Relaxed surfaces of Sr3Ba4O12 (I4/mmm)

Miller indices refer to the conventional cell with roughly a = 3.7 Å, c = 44.4 Å. A slab's termination, or an adsorbate's site, needn't be the most stable one. Unless it was free, the lattice is the bulk crystal's, which may come from another functional.

A (001) slab (4 Ba, 12 O and 3 Sr atoms), relaxed in r2SCAN with the first 9 atoms held:
19
Lattice="3.7327 0 0 0 3.7327 0 0 0 36.1522" pbc="T T F"
O 1.866 1.866 12.704
O 0 0 14.585
Ba 1.866 1.866 15.332
O 0 0 16.048
O 1.866 1.866 18.07
Ba 0 0 18.848
O 1.866 1.866 19.519
O 0 0 21.897
Sr 1.866 1.866 21.934
O 0 0 7.892
Ba 1.866 1.866 8.629
O 0 0 9.385
O 1.866 1.866 11.224
Sr 0 0 11.966
Sr 0 0 24.397
O 1.866 1.866 24.439
O 0 0 26.79
Ba 1.866 1.866 27.436
O 0 0 28.268

A (110) slab (16 Ba, 48 O and 12 Sr atoms), relaxed in r2SCAN with the first 38 atoms held:
76
Lattice="5.2789 0 0 -2.6394 22.3745 0 0 0 23.7183" pbc="T T F"
Sr 2.639 0 10.539
O 0 0.73 10.539
O 2.639 2.611 10.539
Ba 0 3.358 10.539
O 2.639 4.074 10.539
O 0 6.096 10.539
Ba 2.639 6.874 10.539
O 0 7.545 10.539
O 2.639 9.923 10.539
Sr 0 9.96 10.539
Sr 2.639 12.414 10.539
O 0 12.451 10.539
O 2.639 14.83 10.539
Ba 0 15.501 10.539
O 2.639 16.278 10.539
O 0 18.301 10.539
Ba 2.639 19.017 10.539
O 0 19.764 10.539
O 2.639 21.645 10.539
Sr 0 0 13.179
O 2.639 0.73 13.179
O 0 2.611 13.179
Ba 2.639 3.358 13.179
O 0 4.074 13.179
O 2.639 6.096 13.179
Ba 0 6.874 13.179
O 2.639 7.545 13.179
O 0 9.923 13.179
Sr 2.639 9.96 13.179
Sr 0 12.414 13.179
O 2.639 12.451 13.179
O 0 14.83 13.179
Ba 2.639 15.501 13.179
O 0 16.278 13.179
O 2.639 18.301 13.179
Ba 0 19.017 13.179
O 2.639 19.764 13.179
O 0 21.645 13.179
O 0 2.582 7.876
Ba 2.639 3.355 7.903
O 0 4.074 7.874
O 2.639 6.084 7.911
Ba 0 6.883 7.876
O 2.639 7.559 7.886
O 0 14.815 7.886
Ba 2.639 15.492 7.876
O 0 16.29 7.911
O 2.639 18.3 7.874
Ba 0 19.019 7.903
O 2.639 19.793 7.876
Sr 2.639 9.965 8.048
Sr 0 12.409 8.048
Sr 0 0 8.128
O 2.639 0.742 8.129
O 0 9.928 8.079
O 2.639 12.446 8.079
O 0 21.633 8.129
Sr 2.639 0 15.59
O 0 0.742 15.59
O 2.639 9.928 15.639
O 0 12.446 15.639
O 2.639 21.633 15.59
Sr 0 9.965 15.67
Sr 2.639 12.409 15.67
O 2.639 2.582 15.842
Ba 0 3.355 15.816
O 2.639 4.074 15.845
O 0 6.084 15.808
Ba 2.639 6.883 15.843
O 0 7.559 15.833
O 2.639 14.815 15.833
Ba 0 15.492 15.843
O 2.639 16.29 15.808
O 0 18.3 15.845
Ba 2.639 19.019 15.816
O 0 19.793 15.842

A (001) slab (4 Ba, 12 O and 3 Sr atoms), relaxed in r2SCAN with the first 10 atoms held:
19
Lattice="3.7327 0 0 0 3.7327 0 0 0 36.2937" pbc="T T F"
O 1.866 1.866 12.704
O 0 0 14.726
Ba 1.866 1.866 15.504
O 0 0 16.175
Sr 0 0 18.59
O 1.866 1.866 18.553
Sr 1.866 1.866 21.044
O 0 0 21.081
O 1.866 1.866 23.46
Ba 0 0 24.131
O 0 0 7.856
Sr 1.866 1.866 8.681
O 0 0 9.355
O 1.866 1.866 11.221
Ba 0 0 11.977
O 1.866 1.866 24.927
O 0 0 26.878
Ba 1.866 1.866 27.613
O 0 0 28.372

A (112) slab (16 Ba, 48 O and 12 Sr atoms), relaxed in r2SCAN with the first 28 atoms held:
76
Lattice="5.2789 0 0 0 22.5297 0 0 0 26.0481" pbc="T T F"
O 0 22.327 11.084
O 2.639 1.665 11.304
Ba 0 2.407 11.392
O 2.639 3.118 11.476
O 0 5.127 11.713
Ba 2.639 5.899 11.804
O 0 6.565 11.882
O 2.639 8.927 12.161
Sr 0 8.964 12.165
O 0 11.438 12.457
Sr 2.639 11.401 12.453
O 2.639 13.8 12.736
Ba 0 14.466 12.815
O 2.639 15.238 12.906
O 0 17.247 13.143
Ba 2.639 17.958 13.226
O 0 18.7 13.314
O 2.639 20.568 13.534
Sr 0 21.293 13.62
O 2.639 22.018 13.705
O 0 1.356 13.926
Ba 2.639 2.098 14.013
O 0 2.809 14.097
O 2.639 4.817 14.334
Ba 0 5.589 14.425
O 2.639 6.256 14.504
O 0 8.618 14.782
Sr 2.639 8.655 14.787
O 2.639 22.209 7.473
O 0 18.444 7.727
Ba 2.639 19.42 7.841
O 0 19.857 8.154
Sr 0 22.143 8.551
O 0 1.985 8.672
Ba 2.639 2.687 8.748
O 0 3.452 8.832
O 2.639 21.95 8.928
O 2.639 5.399 9.107
Ba 0 6.249 9.161
O 2.639 6.87 9.235
O 0 9.185 9.715
Sr 2.639 9.244 9.692
Sr 0 11.664 9.969
O 2.639 11.694 10.009
O 0 14.047 10.136
Ba 2.639 14.733 10.151
O 2.639 17.59 10.171
O 0 15.5 10.373
Ba 0 18.23 10.406
O 2.639 19.047 10.494
O 0 20.844 11.167
Sr 2.639 21.55 11.206
Sr 0 11.172 15.007
O 2.639 11.074 15.076
O 0 13.568 15.512
Ba 2.639 14.394 15.643
O 2.639 17.045 15.716
O 0 14.996 15.891
Ba 0 17.752 15.865
O 2.639 18.515 15.91
O 0 20.318 15.969
Sr 2.639 21.062 16.038
O 0 21.788 16.129
O 2.639 1.022 16.567
Ba 0 1.808 16.64
O 2.639 2.504 16.728
O 0 4.498 16.942
Ba 2.639 5.32 17.08
O 0 5.956 17.139
O 2.639 8.242 17.22
Sr 0 8.342 17.224
Sr 2.639 10.699 17.492
O 0 10.822 17.511
O 2.639 12.973 17.998
Ba 0 13.391 18.198
O 2.639 14.42 18.286

A (116) slab (20 Ba, 60 O and 15 Sr atoms), relaxed in r2SCAN with the first 44 atoms held:
95
Lattice="5.2789 0 0 0 23.7343 0 0 0 30.0546" pbc="T T F"
O 2.639 10.943 12.202
O 0 4.071 12.57
Sr 2.639 4.106 12.582
O 2.639 20.031 12.618
O 0 12.849 12.876
Ba 0 20.736 12.868
Ba 2.639 13.524 13.115
O 2.639 21.411 13.107
Sr 0 6.42 13.401
O 2.639 6.454 13.413
O 0 14.229 13.365
O 0 23.317 13.781
Ba 2.639 0.316 14.041
O 2.639 16.002 13.992
O 0 8.697 14.207
Sr 0 16.69 14.236
O 0 0.949 14.265
Ba 2.639 9.329 14.431
O 2.639 17.378 14.479
O 0 10.062 14.69
Sr 0 3.225 15.07
O 2.639 3.191 15.058
O 0 19.151 15.107
O 2.639 11.969 15.365
Ba 2.639 19.855 15.356
Ba 0 12.644 15.604
O 0 20.53 15.595
Sr 2.639 5.539 15.889
O 0 5.574 15.901
O 2.639 13.348 15.853
O 2.639 22.437 16.269
O 0 15.121 16.48
Ba 0 23.17 16.529
O 2.639 7.816 16.695
Sr 2.639 15.809 16.724
O 2.639 0.068 16.753
Ba 0 8.449 16.919
O 0 16.497 16.967
O 2.639 9.182 17.178
O 0 2.31 17.546
Sr 2.639 2.345 17.559
O 2.639 18.27 17.595
Ba 0 18.974 17.844
O 0 11.088 17.853
O 0 15.165 7.942
Ba 2.639 16.103 8.229
O 2.639 18.975 8.469
O 0 16.486 8.594
O 0 1.567 8.731
Ba 2.639 2.528 9.027
O 0 2.928 9.297
Sr 0 18.6 9.516
O 2.639 18.422 9.839
O 0 20.851 10.115
O 2.639 4.937 10.241
O 2.639 13.991 10.221
Sr 0 5.028 10.283
Ba 2.639 21.466 10.256
Ba 0 14.579 10.538
O 0 22.222 10.63
O 2.639 15.378 10.76
O 2.639 0.481 10.947
Sr 2.639 7.287 11.066
O 0 7.354 11.123
Ba 0 1.068 11.334
O 2.639 1.8 11.625
O 2.639 9.558 11.708
O 0 16.847 11.762
Ba 0 10.157 11.889
Sr 2.639 17.531 11.986
O 0 18.289 12.078
Ba 2.639 11.744 18.097
O 2.639 19.618 18.24
Sr 0 4.687 18.306
O 2.639 4.698 18.388
O 0 12.483 18.366
O 2.639 14.244 18.652
O 0 21.604 18.675
Sr 0 14.921 18.974
Ba 2.639 22.348 19.075
O 0 6.848 19.235
O 2.639 15.575 19.272
O 0 22.955 19.254
Ba 2.639 7.43 19.463
O 2.639 1.417 19.838
O 0 8.208 19.807
Sr 0 1.499 19.881
O 0 17.141 20.033
Ba 2.639 17.814 20.286
O 0 18.55 20.517
Sr 2.639 3.722 20.69
O 0 3.848 20.697
O 2.639 5.844 21.644
Ba 0 6.31 21.859
O 2.639 7.246 22.098

A (001) slab (8 Ba, 24 O and 6 Sr atoms), relaxed in r2SCAN with the first 21 atoms held:
38
Lattice="3.7327 0 0 0 3.7327 0 0 0 58.5267" pbc="T T F"
O 1.866 1.866 18.07
Ba 0 0 18.848
O 1.866 1.866 19.519
O 0 0 21.897
Sr 1.866 1.866 21.934
Sr 0 0 24.388
O 1.866 1.866 24.425
O 0 0 26.804
Ba 1.866 1.866 27.475
O 0 0 28.252
O 1.866 1.866 30.275
Ba 0 0 30.991
O 1.866 1.866 31.738
O 0 0 33.619
Sr 1.866 1.866 34.348
O 0 0 35.078
O 1.866 1.866 36.959
Ba 0 0 37.706
O 1.866 1.866 38.422
O 0 0 40.445
Ba 1.866 1.866 41.222
O 0 0 7.901
Ba 1.866 1.866 8.64
O 0 0 9.394
O 1.866 1.866 11.239
Sr 0 0 11.977
O 1.866 1.866 12.72
O 0 0 14.585
Ba 1.866 1.866 15.346
O 0 0 16.072
O 0 0 41.913
Sr 0 0 44.315
O 1.866 1.866 44.274
O 0 0 46.82
Sr 1.866 1.866 46.777
O 1.866 1.866 49.168
Ba 0 0 49.815
O 1.866 1.866 50.646
